Relaxed structures: amorphous Ta52Hf30Au18

A learned potential made each cell by melting and quenching, and DFT then relaxed it at 0 K.

A cell of the glass, with its volume free (18 Au, 30 Hf and 52 Ta atoms), relaxed in r2SCAN:
100
Lattice="12.4999 0 0 0 12.4999 0 0 0 12.4999" pbc="T T T"
Ta 1.874 11.471 0.013
Au 2.233 3.642 0.191
Ta 4.635 10.336 0.314
Ta 6.732 12.396 0.273
Ta 6.992 4.918 0.428
Ta 10.999 2.311 0.519
Au 11.055 7.584 0.693
Ta 4.02 0.795 0.842
Au 7.175 9.352 0.839
Hf 2.574 6.256 0.917
Ta 11.883 12.146 1.139
Ta 5.402 7.124 1.205
Hf 9.771 10.134 1.233
Ta 1.255 1.701 1.628
Hf 12.009 4.893 1.628
Ta 8.592 6.838 1.68
Ta 0.277 9.481 1.68
Ta 9.257 0.784 1.903
Ta 4.434 4.199 1.856
Ta 9.083 3.809 2.045
Ta 3.324 8.95 2.213
Hf 6.451 2.15 2.313
Ta 2.176 11.519 2.64
Au 0.948 7.019 2.821
Ta 5.318 11.461 2.863
Ta 3.735 1.421 3.349
Hf 6.814 5.559 3.436
Ta 5.999 8.495 3.417
Hf 11.496 2.509 3.533
Ta 2.109 3.728 3.651
Hf 3.725 6.353 3.747
Hf 10.833 7.934 3.685
Au 8.568 9.411 3.673
Hf 11.348 11.171 3.721
Au 9.893 5.278 4.011
Hf 8.344 12.144 4.076
Ta 1.19 0.924 4.467
Hf 1.466 9.184 4.467
Ta 5.081 3.726 4.595
Hf 8.297 2.557 4.838
Hf 0.216 5.53 4.905
Ta 5.803 0.761 5.112
Ta 3.467 11.456 5.12
Ta 4.211 8.62 5.634
Hf 6.48 10.432 5.588
Au 0.466 11.291 5.918
Hf 8.022 7.863 5.992
Ta 10.696 0.867 6.073
Ta 3.439 1.988 6.067
Ta 0.824 3.052 6.217
Ta 8.034 4.932 6.231
Au 11.791 8.8 6.241
Ta 9.702 10.597 6.232
Ta 10.74 3.79 6.308
Ta 5.598 6.227 6.254
Ta 3.066 4.831 6.374
Au 10.436 6.472 6.462
Au 1.725 7.251 6.606
Ta 7.835 0.239 6.871
Hf 6.061 2.971 7.233
Hf 2.449 9.862 7.494
Hf 1.726 0.498 7.691
Ta 8.882 2.702 7.794
Hf 5.038 11.786 7.796
Ta 5.694 8.706 7.961
Ta 7.988 10.059 8.089
Ta 0.306 5.34 8.156
Hf 11.981 10.947 8.416
Hf 11.963 2.305 8.542
Hf 7.326 6.313 8.647
Hf 10.278 8.06 8.58
Hf 3.584 6.931 8.704
Ta 2.252 3.542 8.796
Ta 9.75 12.481 8.797
Ta 4.118 1.688 8.924
Au 4.932 4.569 9.058
Ta 10.175 5.046 9.117
Au 0.676 8.449 9.202
Ta 7.18 0.96 9.835
Au 4.098 9.743 9.912
Ta 1.905 11.406 9.927
Au 7.579 4.012 10.203
Hf 9.893 2.386 10.386
Au 9.497 9.833 10.503
Hf 6.857 10.5 10.598
Au 1.885 5.959 10.661
Ta 11.695 6.669 10.816
Au 5.918 7.826 10.791
Ta 4.584 12.364 10.814
Ta 12.158 0.495 10.903
Ta 2.163 1.644 10.877
Ta 12.405 3.876 10.953
Hf 8.609 7.397 11.283
Hf 11.994 10.057 11.419
Hf 5.142 2.792 11.461
Au 4.503 5.546 11.595
Hf 2.276 8.674 11.7
Ta 9.478 12.352 11.714
Ta 9.844 4.849 12.066
Ta 8.053 2.324 12.42

A cell of the glass, with its volume free (18 Au, 30 Hf and 52 Ta atoms), relaxed in r2SCAN:
100
Lattice="12.4631 0 0 0 12.4631 0 0 0 12.4631" pbc="T T T"
Ta 1.011 5.258 0.013
Hf 3.082 0.336 0.088
Ta 10.662 5.741 0.057
Au 12.429 8.156 0.122
Au 7.91 6.518 0.404
Au 3.449 3.328 0.478
Au 7.059 9.608 0.732
Hf 9.852 8.562 0.918
Ta 1.018 2.419 1.042
Au 10.87 11.228 0.969
Ta 8.646 3.653 1.464
Hf 5.629 2.102 1.58
Au 4.057 5.728 1.608
Ta 8.395 0.662 1.717
Hf 2.305 7.733 1.879
Ta 0.789 12.303 1.992
Au 10.975 1.329 2.108
Ta 11.42 3.961 2.217
Ta 12.128 6.581 2.314
Ta 3.004 10.616 2.339
Ta 5.876 11.825 2.697
Hf 6.373 5.171 2.846
Hf 0.193 9.651 2.833
Hf 8.808 10.515 2.799
Hf 9.485 5.91 2.913
Au 7.686 7.886 2.901
Ta 1.624 4.739 2.964
Ta 3.254 0.873 3.061
Hf 5.091 8.556 3.063
Au 7.42 2.397 3.703
Au 3.858 3.452 3.696
Au 10.399 8.477 3.814
Ta 0.649 2.066 3.891
Ta 11.042 11.946 4.478
Ta 2.612 9.003 4.635
Ta 10.081 2.105 4.655
Ta 3.924 6.438 4.657
Ta 0.866 6.868 4.723
Ta 1.487 11.709 4.716
Ta 8.13 12.345 4.78
Ta 5.49 1.141 4.889
Hf 4.473 11.086 4.917
Ta 11.899 4.416 5.003
Au 7.036 9.641 4.963
Ta 8.496 4.375 5.056
Ta 6.741 6.645 5.268
Au 12.371 9.294 5.685
Hf 5.433 3.89 5.877
Hf 2.777 1.499 6.021
Hf 10.013 6.749 5.968
Hf 2.301 4.687 6.085
Ta 9.517 10.119 6.108
Ta 12.255 1.244 6.372
Ta 4.848 8.566 6.426
Ta 7.521 2.045 6.797
Ta 9.633 0.352 7.133
Ta 10.368 3.538 7.219
Hf 2.149 7.778 7.281
Hf 6.67 11.087 7.312
Ta 3.257 10.821 7.361
Ta 12.336 5.817 7.453
Hf 7.55 5.066 7.637
Hf 12.129 11.093 7.647
Ta 4.668 5.997 7.737
Ta 4.913 0.833 7.75
Ta 0.807 3.088 7.921
Hf 7.691 8.108 7.869
Au 10.807 8.525 8.071
Ta 3.603 3.283 8.431
Ta 9.816 5.891 8.813
Ta 9.224 10.73 8.885
Hf 2.047 0.477 8.987
Ta 1.968 5.457 9.138
Ta 11.473 1.093 9.312
Ta 9.027 2.459 9.289
Ta 6.296 3.352 9.302
Ta 7.129 0.285 9.528
Hf 4.328 8.294 9.488
Au 1.714 9.906 9.475
Ta 4.494 11.445 9.871
Hf 12.459 7.405 10.006
Hf 11.695 4.353 10.074
Ta 6.567 6.529 10.122
Hf 6.915 9.725 10.366
Hf 9.357 7.935 10.57
Ta 4.72 1.798 10.744
Hf 1.745 2.859 10.721
Ta 4.118 5.177 10.74
Hf 11.543 10.387 10.709
Ta 8.646 4.62 10.97
Ta 9.146 12.047 11.39
Au 2.508 7.486 11.458
Ta 0.286 0.35 11.631
Hf 7.634 2.014 11.769
Hf 10.57 2.447 12.027
Au 4.245 9.886 12.294
Hf 6.113 12.055 12.288
Au 6.136 4.329 12.354
Ta 5.365 7.423 12.358
Ta 1.498 10.314 12.414

A cell of the glass, with its volume free (18 Au, 30 Hf and 52 Ta atoms), relaxed in r2SCAN:
100
Lattice="12.4767 0 0 0 12.4767 0 0 0 12.4767" pbc="T T T"
Au 5.128 0.119 0.289
Hf 4.484 6.229 0.319
Hf 5.813 9.498 0.29
Au 12.249 1.223 0.474
Hf 7.748 2.087 0.647
Hf 11.843 5.161 0.615
Ta 1.037 11.123 0.665
Ta 2.924 8.871 0.903
Ta 0.284 8.201 1.134
Au 4.407 3.448 1.198
Ta 10.077 7.361 1.182
Ta 9.717 0.101 1.316
Hf 7.185 7.083 1.489
Ta 8.6 9.743 1.481
Hf 2.539 0.911 1.786
Ta 8.885 4.81 1.819
Ta 7.104 11.927 2.049
Au 0.885 3.258 2.128
Hf 1.952 5.994 2.293
Au 11.279 10.312 2.27
Ta 10.56 2.789 2.379
Ta 4.273 10.933 2.667
Ta 4.652 7.895 2.814
Ta 5.373 1.437 2.87
Hf 5.981 4.666 3.159
Ta 1.556 10.922 3.309
Hf 11.785 0.527 3.382
Ta 11.152 5.178 3.425
Ta 6.744 9.474 3.478
Hf 8.346 1.556 3.765
Hf 3.233 3.336 3.814
Hf 11.867 7.874 3.832
Hf 8.981 7.498 4.028
Ta 9.073 10.879 3.989
Ta 2.191 8.405 4.172
Ta 3.365 0.403 4.533
Ta 8.464 4.519 4.596
Au 3.764 5.961 4.58
Au 0.581 3.477 4.804
Ta 6.466 12.029 4.904
Ta 11.848 10.614 5.005
Ta 6.323 7.276 5.112
Ta 5.694 2.352 5.275
Ta 4.744 9.694 5.374
Ta 10.606 2.587 5.526
Ta 1.105 6.011 5.511
Ta 0.398 0.861 5.927
Ta 10.867 5.767 5.922
Ta 2.226 10.768 6.146
Ta 9.666 12.243 6.136
Au 2.843 2.486 6.434
Hf 5.615 4.888 6.506
Ta 10.123 8.977 6.541
Hf 0.383 8.424 6.686
Ta 7.516 9.716 6.657
Au 4.51 0.209 6.95
Hf 8.324 6.296 6.936
Hf 8.09 2.79 6.976
Hf 3.304 7.744 6.952
Au 2.865 5.031 7.427
Ta 12.158 11.31 7.55
Hf 0.351 3.678 7.683
Ta 7.262 12.442 7.729
Ta 5.917 7.573 8.027
Ta 10.664 1.271 8.112
Ta 4.603 10.295 8.107
Hf 5.251 2.533 8.276
Hf 2.068 0.455 8.361
Ta 11.088 6.384 8.48
Ta 1.965 9.896 8.722
Ta 10.123 3.772 8.994
Ta 8.754 8.009 9.01
Hf 9.428 11.002 9.031
Ta 1.376 6.998 9.085
Au 11.573 9.187 9.173
Hf 7.067 4.619 9.343
Au 2.677 3.032 9.494
Ta 6.72 9.845 9.653
Ta 8.032 1.881 9.791
Hf 4.143 5.419 9.809
Au 5.594 0.063 9.887
Au 0.008 2.138 10.09
Ta 3.877 8.28 10.277
Au 0.026 4.83 10.415
Hf 0.239 11.861 10.399
Ta 6.437 7.174 10.778
Ta 10.172 0.651 10.959
Ta 11.459 7.35 11.142
Hf 3.461 11.028 11.066
Hf 5.143 2.491 11.21
Ta 1.151 9.174 11.158
Hf 9.166 5.696 11.294
Au 2.353 1 11.468
Ta 8.509 8.758 11.533
Ta 7.871 11.781 11.63
Ta 1.842 6.587 11.864
Au 10.085 3.175 12.005
Hf 10.793 10.254 11.967
Hf 2.147 3.749 12.174
Au 6.688 4.614 12.26

A cell of the glass, with its volume free (18 Au, 30 Hf and 52 Ta atoms), relaxed in r2SCAN:
100
Lattice="12.502 0 0 0 12.502 0 0 0 12.502" pbc="T T T"
Au 2.257 0.29 0.062
Ta 3.498 2.886 0.156
Au 9.428 8.361 0.22
Au 4.906 9.394 0.244
Hf 0.835 4.24 0.275
Hf 4.873 12.126 0.254
Ta 10.361 11.072 0.426
Ta 7.787 0.155 0.596
Ta 6.049 2.276 0.869
Ta 5.835 5.211 1.074
Hf 0.997 10.303 1.053
Ta 12.373 0.593 1.159
Ta 8.583 3.371 1.24
Hf 10.778 5.989 1.48
Au 11.311 3.063 1.694
Ta 1.107 6.949 1.795
Hf 7.075 8.049 1.75
Ta 3.837 7.579 2.076
Au 1.8 2.29 2.349
Ta 11.257 8.761 2.25
Au 3.565 10.629 2.425
Hf 9.777 0.906 2.544
Ta 6.273 10.806 2.534
Hf 3.523 4.584 2.614
Au 8.141 5.694 2.688
Ta 8.984 10.43 2.82
Hf 4.442 1.231 3.032
Ta 11.784 11.414 3.176
Ta 0.436 4.61 3.278
Ta 1.832 12.258 3.449
Ta 6.645 3.464 3.466
Ta 1.126 9.147 3.755
Ta 5.52 6.407 3.901
Hf 7.319 0.589 3.967
Hf 10.021 4.149 3.99
Ta 8.994 7.705 4.233
Hf 12.229 1.707 4.345
Ta 11.773 6.895 4.366
Ta 6.407 8.906 4.547
Ta 2.306 6.289 4.586
Ta 3.672 8.991 4.622
Hf 2.385 3.204 5.151
Au 11.036 9.593 5.178
Ta 10.043 12.493 5.188
Ta 8.274 10.49 5.547
Hf 5.291 11.488 5.458
Ta 4.749 4.646 5.641
Ta 7.528 4.857 5.731
Hf 5.671 2.034 5.785
Au 2.887 0.536 5.941
Ta 8.826 2.463 6.028
Ta 12.435 4.482 5.994
Hf 0.533 11.44 5.97
Ta 1.175 8.115 6.417
Au 10.087 5.658 6.545
Ta 4.103 7.244 6.608
Au 7.383 7.625 6.692
Ta 7.592 0.242 7.098
Au 11.732 1.547 7.094
Hf 9.936 8.333 7.327
Hf 3.186 10.219 7.405
Ta 2.007 5.351 7.572
Hf 10.303 11.403 7.811
Ta 1.637 2.464 7.916
Ta 4.844 0.339 8.045
Ta 4.125 3.362 8.036
Hf 6.105 5.663 8.196
Hf 6.915 2.703 8.399
Ta 12.139 6.95 8.466
Ta 0.14 9.744 8.5
Hf 7.428 10.238 8.46
Au 1.316 12.343 8.61
Au 5.303 8.435 8.733
Hf 9.931 1.972 9.029
Hf 12.036 4.214 9.045
Hf 8.95 4.916 9.028
Hf 2.336 8.114 9.19
Au 3.859 5.973 9.621
Au 7.949 7.565 9.787
Ta 9.966 9.537 10.049
Au 4.906 10.815 10.059
Ta 3.76 1.46 10.214
Ta 2.313 3.891 10.271
Ta 8.981 12.095 10.317
Ta 6.477 0.544 10.505
Hf 0.562 1.751 10.74
Hf 2.271 10.848 10.659
Ta 11.841 11.619 10.688
Hf 5.507 4.002 10.846
Ta 0.882 6.255 10.834
Ta 10.594 6.723 10.783
Ta 8.07 2.758 11.142
Hf 5.658 7.213 11.343
Ta 12.348 8.891 11.358
Ta 10.468 4.103 11.501
Hf 7.406 10.173 11.778
Ta 10.334 1.36 12.05
Ta 8.197 5.715 12.076
Au 2.477 8.33 12.073
Ta 3.319 5.68 12.408

A cell of the glass, with its volume free (18 Au, 30 Hf and 52 Ta atoms), relaxed in r2SCAN:
100
Lattice="12.4742 0 0 0 12.4742 0 0 0 12.4742" pbc="T T T"
Ta 5.934 2.082 0.192
Ta 9.56 7.035 0.192
Ta 6.734 7.281 0.298
Ta 4.301 12.128 0.268
Au 0.268 10.113 0.411
Ta 8.427 9.588 0.524
Ta 10.46 12.235 0.54
Ta 4.019 7.615 0.625
Hf 7.205 12.059 0.799
Ta 3.09 2.506 1.128
Hf 10.582 2.927 1.487
Hf 8.15 4.756 1.541
Ta 1.414 7.436 1.671
Ta 2.775 10.046 1.847
Ta 0.736 4.422 1.896
Ta 10.76 9.23 2.11
Hf 5.85 9.506 2.141
Ta 7.96 1.745 2.221
Ta 3.381 5.376 2.194
Ta 0.423 1.657 2.269
Au 5.468 3.571 2.491
Hf 11.007 6.21 2.736
Ta 8.349 7.727 2.688
Ta 5.332 0.819 2.814
Ta 0.323 11.391 2.792
Ta 2.724 0.209 2.904
Hf 5.971 6.439 3.028
Hf 10.462 0.649 3.315
Hf 8.525 10.833 3.343
Ta 2.397 2.915 3.8
Hf 3.481 7.964 3.762
Ta 0.361 8.602 3.909
Au 9.327 3.503 3.951
Au 4.614 10.95 4.181
Ta 1.564 5.719 4.309
Hf 11.949 3.582 4.676
Ta 9.867 8.647 4.715
Hf 6.807 2.951 4.782
Ta 4.218 4.7 4.838
Ta 6.91 8.863 4.941
Ta 11.313 10.965 4.928
Au 6.935 12.451 4.902
Hf 8.78 5.892 5.109
Hf 1.971 10.689 5.145
Ta 0.597 0.937 5.16
Au 11.582 6.593 5.433
Ta 4.235 1.511 5.518
Au 6.2 6.322 5.846
Ta 9.775 1.202 5.972
Au 4.364 8.891 6.204
Au 1.746 7.973 6.31
Hf 8.727 10.853 6.547
Ta 2.33 3.311 6.608
Hf 11.798 9.151 6.99
Hf 4.95 11.376 7.011
Au 2.351 0.198 7.117
Ta 8.507 3.319 7.129
Ta 6.794 1.19 7.331
Ta 5.416 3.883 7.257
Hf 0.819 5.563 7.292
Hf 3.791 6.314 7.255
Au 9.192 7.845 7.305
Au 10.532 5.106 7.437
Ta 11.87 12.08 7.494
Ta 11.611 2.477 7.608
Ta 6.621 8.406 7.865
Ta 1.824 10.281 8.188
Ta 7.624 5.663 8.294
Ta 4.29 1.623 8.434
Hf 9.19 0.764 8.749
Au 9.983 10.182 8.894
Ta 6.97 10.861 8.928
Au 4.214 9.131 9.094
Ta 1.323 1.431 9.346
Ta 3.277 4.311 9.297
Au 0.02 8.4 9.496
Hf 2.247 7.032 9.638
Au 9.611 3.525 9.667
Hf 10.365 6.519 9.746
Hf 6.548 3.183 9.796
Hf 0.225 4.305 9.772
Hf 5.319 6.624 10.037
Ta 3.392 11.817 9.965
Ta 0.13 11.353 10.063
Ta 8.094 8.331 10.332
Ta 6.161 0.367 10.483
Ta 11.25 1.395 10.631
Ta 3.609 2.058 11.047
Ta 8.743 11.448 10.968
Au 7.886 5.387 11.056
Hf 10.748 9.275 11.397
Hf 2.451 9.534 11.417
Hf 5.73 9.813 11.43
Ta 8.644 1.881 11.884
Ta 10.849 4.572 11.935
Ta 0.658 2.729 12.017
Hf 2.284 5.226 12.001
Au 12.366 6.892 12.018
Hf 1.537 0.049 12.378
Hf 5.208 4.764 12.366

A cell of the glass, with its volume free (18 Au, 30 Hf and 52 Ta atoms), relaxed in r2SCAN:
100
Lattice="12.4687 0 0 0 12.4687 0 0 0 12.4687" pbc="T T T"
Hf 6.678 12.243 0.007
Ta 7.612 2.652 0.38
Ta 7.724 5.514 0.448
Hf 3.717 8.065 0.485
Ta 4.468 1.885 0.569
Ta 9.557 11.533 0.758
Hf 4.256 4.925 0.926
Hf 12.461 4.806 0.995
Hf 8.154 8.751 0.968
Ta 10.239 6.705 1.117
Ta 11.429 1.267 1.204
Ta 12.19 10.896 1.273
Ta 0.463 7.847 1.568
Hf 1.914 2.72 1.743
Ta 2.322 10.303 1.736
Au 5.991 7.104 1.798
Ta 9.653 4.187 2.157
Hf 5.397 10.049 2.248
Ta 3.744 0.016 2.375
Au 2.122 5.644 2.609
Hf 8.896 1.565 2.704
Ta 10.269 9.192 2.717
Ta 6.08 1.077 2.829
Ta 6.806 4 2.774
Au 7.827 11.339 2.751
Ta 1.071 0.213 2.987
Ta 4.278 3.267 3.257
Au 2.91 8.217 3.282
Hf 8.382 6.662 3.548
Ta 10.776 12.097 3.574
Ta 11.697 2.561 3.695
Hf 11.449 5.72 3.753
Hf 4.752 6.125 4.034
Ta 0.229 9.923 3.965
Hf 1.71 3.916 4.687
Ta 9.138 3.658 4.78
Au 5.158 8.83 4.756
Ta 8.339 9.698 4.796
Hf 2.875 10.652 4.77
Ta 5.599 11.772 5.005
Hf 3.448 1.304 5.079
Hf 1.19 7.182 5.118
Ta 10.812 8.16 5.23
Ta 6.246 2.469 5.316
Hf 8.138 0.32 5.438
Au 6.862 5.182 5.65
Ta 0.47 12.27 5.605
Au 4.197 4.239 6.049
Ta 10.577 1.366 6.119
Au 9.586 5.953 6.221
Ta 7.137 7.953 6.265
Ta 10.401 10.886 6.257
Hf 11.62 4.144 6.567
Au 2.848 8.266 6.933
Ta 0.38 9.53 6.858
Au 0.782 2.084 6.993
Au 1.901 5.435 7.206
Hf 4.695 10.119 7.339
Ta 7.516 10.742 7.343
Au 2.848 12.295 7.306
Ta 5.865 0.709 7.445
Ta 8.513 2.891 7.385
Ta 4.987 6.714 7.64
Ta 11.885 6.976 7.706
Ta 9.482 8.589 7.865
Hf 3.068 2.804 8.158
Hf 7.713 5.971 8.219
Ta 12.026 12.02 8.205
Ta 9.097 0.235 8.409
Hf 5.788 3.645 8.447
Ta 10.314 5.16 9.035
Ta 6.82 8.58 8.979
Hf 10.959 2.298 9.182
Hf 1.69 7.616 9.309
Ta 11.733 9.35 9.503
Hf 2.277 10.926 9.535
Hf 0.572 4.603 9.636
Au 3.496 5.363 9.649
Au 1.32 1.131 9.661
Ta 5.867 11.179 9.722
Au 7.036 1.449 9.918
Ta 4.17 8.659 10.025
Ta 4.286 0.966 10.24
Ta 8.125 4.057 10.154
Hf 8.802 10.433 10.375
Hf 5.926 6.358 10.636
Ta 8.968 7.171 10.754
Hf 11.609 11.924 11.037
Ta 2.815 3.116 11.206
Ta 11.978 6.87 11.174
Au 5.613 3.681 11.304
Au 9.364 1.134 11.364
Au 0.113 2.574 11.641
Ta 6.214 9.231 11.699
Ta 1.267 9.398 11.702
Hf 10.249 4.183 11.789
Ta 2.012 6.215 11.919
Ta 4.063 10.997 12.043
Ta 10.762 9.144 12.194
Hf 1.806 0.241 12.382
